Crystal record: TaRh (P4/mmm)

This crystal was derived from TaPt (P4/mmm; itself a constructed crystal) by replacing Pt by Rh.

Structure relaxed by r2SCAN in our DFT code. Relaxed separately: PBEsol (our DFT code).

Computing times, on virtual CPUs of a shared AMD EPYC server
Method | k-points | One run
r2SCAN (our DFT code) | 13×13×9 | 18 s on 1 CPU
PBEsol (our DFT code) | 13×13×9 | 6.7 s on 1 CPU
rMS-RPBEl (VASP) | 13×13×9 | not given
MS2 (GPAW) | 13×13×9 | not given
HSE06 (our DFT code) | 11×11×7 | 1.7 min on 2 CPUs
HSE12 (our DFT code) | 11×11×7 | 88 s on 2 CPUs
RPA@r2SCAN (VASP) | n/a | not given
One run is the wall time to compute the 2-atom cell from scratch, at fixed geometry with those k-points, plus any analysis of its bands, orbitals and charges, which differs between methods. The RPA's time for a cell covers about twenty starts of its program, on the primitive cell and several k-meshes, which count as one run.

The plasma energy is the unscreened one, from the bands' slopes on the Fermi surface, which was sampled on a fine grid of its own, and not on the k-mesh. It is not the plasmon's energy, which is shifted by transitions between bands. Among metals that have been measured, Drude fits to optical data mostly come within 10% of such values for simple and noble metals. They are up to about 40% lower for transition metals and their compounds, and lower still for strongly correlated ones. The mean over directions is a root mean square. Spin-orbit coupling can matter with Ta: in tests on metals with 5d elements, it lowered the plasma energy by 5% typically and 17% at most. The resistivity is only the part that phonons cause in a perfect, ordered crystal, by the Boltzmann equation with harmonic phonons and no thermal expansion. In tests, half of 74 compounds measured 1.1 to 2 times r2SCAN's value, or 1.2 to 2.1 times PBEsol's, in part from their defects. A quarter measured more, carbides often several times as much, and a few about a third less than was computed. Spin-orbit coupling is left out, and can matter with Ta: in tests with Ta, W, Re, Ir and Pt, leaving it out put the resistivity 4 to 36% low. The mean over directions is the inverse of the mean conductivity, and is near a polycrystal's value.

The crystal is tetragonal (P4/mmm). Its primitive cell in JSON:
{"lattice_angstrom": [[2.8566, 0.0, 0.0], [0.0, 2.8566, 0.0], [0.0, 0.0, 3.8274]], "species": ["Ta", "Rh"], "fractional": [[0.0, 0.0, 0.0], [0.5, 0.5, 0.5]]}

At 0 K, PBEsol finds no imaginary vibration in a supercell of 96 atoms. The RPA's numerical error is about 5 meV per atom in a crystal with a clear gap and 15 in one without, or at times three times that, so it doesn't resolve smaller differences. In RPA@r2SCAN (VASP), at the r2SCAN geometry, this crystal's formation energy from the elements is −0.472 eV/atom.

Property | Method and value
Formation energy (eV/atom) | r2SCAN gives −0.498, PBEsol gives −0.480
Volume per atom (Å³) | r2SCAN gives 15.62, PBEsol gives 15.38
Resistivity from phonons at 300 K (mean over directions), in μΩ cm | PBEsol gives 12.5
Drude plasma energy (mean over directions), in eV | r2SCAN gives 7.46, PBEsol gives 7.49

It has no band gap in r2SCAN, and the states at the Fermi level are mainly Ta d and Rh d. It has none in HSE06 or HSE12 either.